Relaxed structures: Im-3m K(100) on Pm-3m CsPbBr3(100)

5 cells of K(100) on 4 of CsPbBr3(100), with [012] along [010]; the film is strained by −0.8% and −0.8% in the plane and +1.9% along its normal. The learned potential PET-MAD placed the film on the substrate, for up to three pairs of terminations. DFT then relaxed up to 6 Å on each side of the interface, with the rest of the substrate held and the rest of the film rigid, and the same atoms of each slab alone.

The interface (Br48Cs16K25Pb16), relaxed in r2SCAN+rVV10:
105
Lattice="11.7609 0 0 0 11.7609 0 0 0 48" pbc="T T F"
Pb 2.93 2.936 7.102
Pb 8.811 2.936 7.102
Pb 2.93 8.816 7.102
Pb 8.811 8.816 7.102
Br 5.873 2.933 7.469
Br 11.753 2.933 7.469
Br 2.932 5.874 7.469
Br 8.812 5.874 7.469
Br 5.873 8.814 7.469
Br 11.753 8.814 7.469
Br 2.932 11.754 7.469
Br 8.812 11.754 7.469
Br 2.932 2.935 9.931
Br 8.812 2.935 9.931
Br 2.932 8.816 9.931
Br 8.812 8.816 9.931
Cs 5.879 5.877 9.95
Cs 11.76 5.877 9.95
Cs 5.879 11.757 9.95
Cs 11.76 11.757 9.95
Br 2.94 0 12.928
Br 8.821 0 12.928
Br 0 2.94 12.928
Pb 2.94 2.94 12.928
Br 5.88 2.94 12.928
Pb 8.821 2.94 12.928
Br 2.94 5.88 12.928
Br 8.821 5.88 12.928
Br 0 8.821 12.928
Pb 2.94 8.821 12.928
Br 5.88 8.821 12.928
Pb 8.821 8.821 12.928
Cs 0 0 15.868
Cs 5.88 0 15.868
Br 2.94 2.94 15.868
Br 8.821 2.94 15.868
Cs 0 5.88 15.868
Cs 5.88 5.88 15.868
Br 2.94 8.821 15.868
Br 8.821 8.821 15.868
Br 2.94 0 18.808
Br 8.821 0 18.808
Br 0 2.94 18.808
Pb 2.94 2.94 18.808
Br 5.88 2.94 18.808
Pb 8.821 2.94 18.808
Br 2.94 5.88 18.808
Br 8.821 5.88 18.808
Br 0 8.821 18.808
Pb 2.94 8.821 18.808
Br 5.88 8.821 18.808
Pb 8.821 8.821 18.808
Cs 0 0 21.749
Cs 5.88 0 21.749
Br 2.94 2.94 21.749
Br 8.821 2.94 21.749
Cs 0 5.88 21.749
Cs 5.88 5.88 21.749
Br 2.94 8.821 21.749
Br 8.821 8.821 21.749
Br 2.885 0.021 24.252
Br 5.874 2.938 24.338
Br 8.875 5.88 24.287
Br 0.004 8.851 24.344
Br 8.741 0.002 24.535
Br 11.759 3.025 24.496
Br 3.049 5.901 24.503
Br 5.89 8.86 24.5
Pb 2.951 2.935 24.723
Pb 8.783 2.957 24.745
Pb 8.835 8.786 24.739
Pb 2.939 8.874 24.708
Cs 0.004 0.039 26.55
Cs 6.078 5.863 26.627
Cs 0.134 6.03 26.617
Cs 5.643 0.068 26.68
Br 2.555 9.54 27.832
Br 3.009 2.325 27.908
Br 8.027 3.055 27.919
Br 9.008 7.778 27.878
K 9.383 5.213 29.965
K 1.883 0.16 30.125
K 5.508 2.866 30.071
K 3.482 7.739 30.33
K 8.064 9.62 30.317
K 9.331 1.561 32.688
K 1.915 4.029 32.693
K 11.553 8.626 32.931
K 6.682 6.265 33.153
K 4.716 11.078 33.171
K 0.959 0.431 35.486
K 5.663 2.784 35.486
K 10.368 5.136 35.486
K 3.311 7.488 35.486
K 8.016 9.84 35.486
K 9.193 1.602 38.184
K 2.136 3.954 38.184
K 6.841 6.306 38.184
K 11.545 8.659 38.184
K 4.488 11.011 38.184
K 0.96 0.43 40.884
K 5.665 2.782 40.884
K 10.369 5.134 40.884
K 3.313 7.487 40.884
K 8.017 9.839 40.884

The strained slab of Im-3m K(100) alone (K25), relaxed in r2SCAN+rVV10:
25
Lattice="11.7609 0 0 0 11.7609 0 0 0 24" pbc="T T F"
K 0.96 0.432 6.592
K 5.673 2.787 6.593
K 10.353 5.136 6.591
K 3.319 7.512 6.593
K 8.008 9.851 6.588
K 9.174 1.61 9.367
K 2.119 3.97 9.358
K 6.823 6.325 9.364
K 11.515 8.666 9.362
K 4.468 11.029 9.368
K 0.93 0.443 12.013
K 5.634 2.795 12.013
K 10.339 5.147 12.013
K 3.282 7.499 12.013
K 7.986 9.852 12.013
K 9.164 1.614 14.712
K 2.107 3.966 14.712
K 6.811 6.318 14.712
K 11.516 8.67 14.712
K 4.459 11.022 14.712
K 0.931 0.442 17.412
K 5.636 2.794 17.412
K 10.34 5.146 17.412
K 3.283 7.498 17.412
K 7.988 9.85 17.412
